Relaxed structures from a DFT study of Rh(CH3NC(CH3)NCH2)(CO)2 adsorbed on Rh(111)

They can include metastable forms and reference structures, such as a clean host or a free molecule. Learned potentials proposed many of the starting structures, and made any amorphous part.

A slab (C6H8N2O2Rh101), relaxed in rev-vdW-DF2 with the first 50 atoms held:
119
Lattice="13.4753 0 0 -6.7377 11.67 0 0 0 25" pbc="T T F"
Rh 0 1.556 6
Rh 2.695 1.556 6
Rh 5.39 1.556 6
Rh 8.085 1.556 6
Rh 10.78 1.556 6
Rh -1.347 3.89 6
Rh 1.348 3.89 6
Rh 4.043 3.89 6
Rh 6.738 3.89 6
Rh 9.433 3.89 6
Rh -2.695 6.224 6
Rh 0 6.224 6
Rh 2.695 6.224 6
Rh 5.39 6.224 6
Rh 8.085 6.224 6
Rh -4.043 8.558 6
Rh -1.347 8.558 6
Rh 1.348 8.558 6
Rh 4.043 8.558 6
Rh 6.738 8.558 6
Rh -5.39 10.892 6
Rh -2.695 10.892 6
Rh 0 10.892 6
Rh 2.695 10.892 6
Rh 5.39 10.892 6
Rh 1.348 0.778 8.2
Rh 4.043 0.778 8.2
Rh 6.738 0.778 8.2
Rh 9.433 0.778 8.2
Rh 12.128 0.778 8.2
Rh 0 3.112 8.2
Rh 2.695 3.112 8.2
Rh 5.39 3.112 8.2
Rh 8.085 3.112 8.2
Rh 10.78 3.112 8.2
Rh -1.347 5.446 8.2
Rh 1.348 5.446 8.2
Rh 4.043 5.446 8.2
Rh 6.738 5.446 8.2
Rh 9.433 5.446 8.2
Rh -2.695 7.78 8.2
Rh 0 7.78 8.2
Rh 2.695 7.78 8.2
Rh 5.39 7.78 8.2
Rh 8.085 7.78 8.2
Rh -4.043 10.114 8.2
Rh -1.347 10.114 8.2
Rh 1.348 10.114 8.2
Rh 4.043 10.114 8.2
Rh 6.738 10.114 8.2
Rh -1.345 2.333 10.353
Rh 1.353 2.336 10.356
Rh 4.046 2.334 10.357
Rh 6.743 2.329 10.357
Rh 9.433 2.333 10.356
Rh -2.695 4.67 10.357
Rh 0.005 4.671 10.356
Rh 2.699 4.667 10.357
Rh 5.392 4.673 10.358
Rh 8.084 4.676 10.364
Rh -1.342 7.005 10.362
Rh 1.355 6.997 10.366
Rh 4.041 6.994 10.357
Rh 6.731 7.022 10.385
Rh 9.429 7.006 10.361
Rh -2.695 9.334 10.365
Rh 0.02 9.324 10.391
Rh 2.696 9.334 10.358
Rh 5.372 9.33 10.382
Rh 8.07 9.329 10.381
Rh -4.044 11.664 10.361
Rh -1.334 11.662 10.362
Rh 1.376 11.655 10.397
Rh 4.036 11.667 10.364
Rh 6.734 11.663 10.356
Rh 0.018 1.572 12.53
Rh 2.702 1.558 12.527
Rh 5.391 1.558 12.53
Rh 8.081 1.574 12.527
Rh 10.793 1.583 12.518
Rh -1.344 3.894 12.527
Rh 1.347 3.891 12.523
Rh 4.043 3.883 12.525
Rh 6.742 3.88 12.53
Rh 9.438 3.893 12.525
Rh -2.694 6.225 12.528
Rh -0.022 6.21 12.527
Rh 5.399 6.187 12.525
Rh 8.098 6.216 12.531
Rh -4.031 8.56 12.533
Rh -1.344 8.555 12.533
Rh -5.372 10.912 12.534
Rh -2.688 10.897 12.532
Rh -0.012 10.901 12.535
Rh 5.423 10.957 12.499
Rh 2.694 6.185 12.615
Rh 4.004 8.527 12.575
Rh 1.34 8.583 12.604
Rh 6.732 8.553 12.743
Rh 2.712 10.927 12.656
N 2.688 8.337 14.225
C 2.673 6.922 14.551
C 6.703 8.341 14.689
Rh 5.093 9.633 14.734
N 3.009 10.601 14.68
H 10.021 0.959 15.118
H 1.744 6.616 15.056
H 3.576 6.597 15.093
C 2.9 9.328 15.186
O 7.266 7.745 15.538
C 9.546 0.078 15.573
H 8.466 0.28 15.672
C 5.798 10.521 16.224
C 2.508 9.03 16.604
H 3.246 11.587 16.569
H 1.409 9.096 16.696
H 2.813 8.013 16.875
O 6.288 11.112 17.087
H 2.958 9.728 17.316

A slab (C6H8N2O2Rh101), relaxed in rev-vdW-DF2 with the first 50 atoms held:
119
Lattice="13.4753 0 0 -6.7377 11.67 0 0 0 25" pbc="T T F"
Rh 0 1.556 6
Rh 2.695 1.556 6
Rh 5.39 1.556 6
Rh 8.085 1.556 6
Rh 10.78 1.556 6
Rh -1.347 3.89 6
Rh 1.348 3.89 6
Rh 4.043 3.89 6
Rh 6.738 3.89 6
Rh 9.433 3.89 6
Rh -2.695 6.224 6
Rh 0 6.224 6
Rh 2.695 6.224 6
Rh 5.39 6.224 6
Rh 8.085 6.224 6
Rh -4.043 8.558 6
Rh -1.347 8.558 6
Rh 1.348 8.558 6
Rh 4.043 8.558 6
Rh 6.738 8.558 6
Rh -5.39 10.892 6
Rh -2.695 10.892 6
Rh 0 10.892 6
Rh 2.695 10.892 6
Rh 5.39 10.892 6
Rh 1.348 0.778 8.2
Rh 4.043 0.778 8.2
Rh 6.738 0.778 8.2
Rh 9.433 0.778 8.2
Rh 12.128 0.778 8.2
Rh 0 3.112 8.2
Rh 2.695 3.112 8.2
Rh 5.39 3.112 8.2
Rh 8.085 3.112 8.2
Rh 10.78 3.112 8.2
Rh -1.347 5.446 8.2
Rh 1.348 5.446 8.2
Rh 4.043 5.446 8.2
Rh 6.738 5.446 8.2
Rh 9.433 5.446 8.2
Rh -2.695 7.78 8.2
Rh 0 7.78 8.2
Rh 2.695 7.78 8.2
Rh 5.39 7.78 8.2
Rh 8.085 7.78 8.2
Rh -4.043 10.114 8.2
Rh -1.347 10.114 8.2
Rh 1.348 10.114 8.2
Rh 4.043 10.114 8.2
Rh 6.738 10.114 8.2
Rh 0.002 0.008 10.36
Rh 2.697 -0.001 10.366
Rh 10.78 0.004 10.358
Rh -1.346 2.342 10.37
Rh 1.345 2.346 10.373
Rh 4.037 2.338 10.358
Rh 6.735 2.336 10.357
Rh 9.433 2.337 10.357
Rh 0.006 4.643 10.354
Rh -2.685 4.668 10.367
Rh 2.687 4.674 10.375
Rh 5.385 4.672 10.36
Rh 8.086 4.672 10.359
Rh -4.038 7.006 10.356
Rh -1.344 6.995 10.368
Rh 1.337 6.995 10.37
Rh 4.018 6.992 10.386
Rh 6.727 7.006 10.357
Rh -5.386 9.339 10.365
Rh -2.666 9.321 10.407
Rh -0.003 9.33 10.367
Rh 2.69 9.335 10.357
Rh 5.383 9.336 10.356
Rh -1.35 11.667 10.363
Rh 1.341 11.667 10.36
Rh -0.002 1.557 12.527
Rh 2.694 1.561 12.53
Rh 5.389 1.565 12.53
Rh 8.081 1.56 12.526
Rh 10.77 1.553 12.529
Rh 4.061 3.882 12.526
Rh 6.735 3.896 12.528
Rh 9.407 3.885 12.526
Rh -2.757 6.236 12.51
Rh -0.065 6.172 12.526
Rh 5.39 6.232 12.526
Rh 8.063 6.231 12.527
Rh -4.067 8.566 12.535
Rh 1.376 8.615 12.518
Rh 4.047 8.583 12.524
Rh 6.729 8.567 12.529
Rh -5.398 10.9 12.532
Rh -2.7 10.91 12.542
Rh -0.008 10.919 12.534
Rh 2.699 10.901 12.527
Rh 5.394 10.902 12.531
Rh -1.395 3.873 12.632
Rh 2.692 6.239 12.632
Rh 1.385 3.912 12.664
Rh -1.353 8.57 12.789
N -0.048 5.415 14.507
C -1.169 4.564 14.62
C 1.277 4.881 14.616
N 2.12 6.069 14.609
Rh 0.484 7.556 14.682
C -1.424 8.399 14.743
H -2.068 5.125 14.911
H -1.016 3.667 15.235
H 3.954 5.325 15.406
H 3.74 7.094 15.441
H 0.936 2.923 15.479
H 2.591 3.513 15.64
C 3.224 6.135 15.574
O -2.165 8.579 15.641
C 1.539 3.821 15.663
C 1.131 8.813 15.887
H 2.84 6.074 16.605
O 1.561 9.633 16.579
H 1.301 4.21 16.671

A slab (C6H8N2O2Rh101), relaxed in rev-vdW-DF2 with the first 50 atoms held:
119
Lattice="13.4753 0 0 -6.7377 11.67 0 0 0 25" pbc="T T F"
Rh 0 1.556 6
Rh 2.695 1.556 6
Rh 5.39 1.556 6
Rh 8.085 1.556 6
Rh 10.78 1.556 6
Rh -1.347 3.89 6
Rh 1.348 3.89 6
Rh 4.043 3.89 6
Rh 6.738 3.89 6
Rh 9.433 3.89 6
Rh -2.695 6.224 6
Rh 0 6.224 6
Rh 2.695 6.224 6
Rh 5.39 6.224 6
Rh 8.085 6.224 6
Rh -4.043 8.558 6
Rh -1.347 8.558 6
Rh 1.348 8.558 6
Rh 4.043 8.558 6
Rh 6.738 8.558 6
Rh -5.39 10.892 6
Rh -2.695 10.892 6
Rh 0 10.892 6
Rh 2.695 10.892 6
Rh 5.39 10.892 6
Rh 1.348 0.778 8.2
Rh 4.043 0.778 8.2
Rh 6.738 0.778 8.2
Rh 9.433 0.778 8.2
Rh 12.128 0.778 8.2
Rh 0 3.112 8.2
Rh 2.695 3.112 8.2
Rh 5.39 3.112 8.2
Rh 8.085 3.112 8.2
Rh 10.78 3.112 8.2
Rh -1.347 5.446 8.2
Rh 1.348 5.446 8.2
Rh 4.043 5.446 8.2
Rh 6.738 5.446 8.2
Rh 9.433 5.446 8.2
Rh -2.695 7.78 8.2
Rh 0 7.78 8.2
Rh 2.695 7.78 8.2
Rh 5.39 7.78 8.2
Rh 8.085 7.78 8.2
Rh -4.043 10.114 8.2
Rh -1.347 10.114 8.2
Rh 1.348 10.114 8.2
Rh 4.043 10.114 8.2
Rh 6.738 10.114 8.2
Rh 4.04 2.333 10.348
Rh -4.042 7.005 10.348
Rh 8.083 9.332 10.329
Rh 2.701 0.002 10.369
Rh 10.784 -0.001 10.356
Rh 13.471 -0.001 10.358
Rh 1.341 2.328 10.36
Rh 6.735 2.33 10.353
Rh 9.433 2.329 10.354
Rh 12.126 2.328 10.357
Rh -2.694 4.666 10.35
Rh -0.004 4.67 10.361
Rh 2.694 4.669 10.357
Rh 5.392 4.677 10.362
Rh 8.085 4.674 10.352
Rh -1.349 7.016 10.38
Rh 1.344 7.005 10.358
Rh 4.045 7.007 10.363
Rh 6.734 7.022 10.384
Rh -2.695 9.337 10.377
Rh -0.018 9.327 10.387
Rh 2.697 9.334 10.367
Rh 5.41 9.33 10.396
Rh -1.372 11.653 10.394
Rh 1.339 11.661 10.358
Rh 2.718 1.607 12.507
Rh 5.402 1.586 12.527
Rh 8.084 1.559 12.524
Rh 10.75 1.568 12.522
Rh -1.346 3.881 12.533
Rh 1.341 3.897 12.535
Rh 4.044 3.903 12.526
Rh 6.739 3.882 12.527
Rh 9.429 3.879 12.522
Rh -2.696 6.181 12.504
Rh 0.005 6.224 12.531
Rh 2.691 6.22 12.528
Rh 5.379 6.213 12.538
Rh 8.087 6.181 12.515
Rh -4.061 8.522 12.466
Rh 1.348 8.547 12.533
Rh 4.032 8.547 12.545
Rh -5.386 10.896 12.499
Rh 0.027 10.904 12.516
Rh 2.697 10.889 12.532
Rh -0.005 1.592 12.633
Rh 5.349 10.881 12.615
Rh -1.378 8.527 12.694
Rh -2.686 10.949 12.707
Rh 6.761 8.515 12.803
C 0.018 0.002 13.889
N -2.115 8.818 14.642
Rh -4.966 9.605 14.675
H -3.464 7.214 14.79
C 6.948 8.299 14.762
C -2.05 10.183 14.85
N -3.251 10.858 14.865
C -3.373 8.288 15.004
O -6.521 11.44 15.076
H 6.127 0.108 15.247
H 0.057 10.114 15.209
H 2.451 0.955 15.316
H 4.229 1.142 15.321
C -0.808 10.727 15.497
C 3.398 0.468 15.582
O 6.454 7.718 15.66
H -3.621 8.493 16.084
H -0.924 10.647 16.594
H 3.407 0.284 16.671
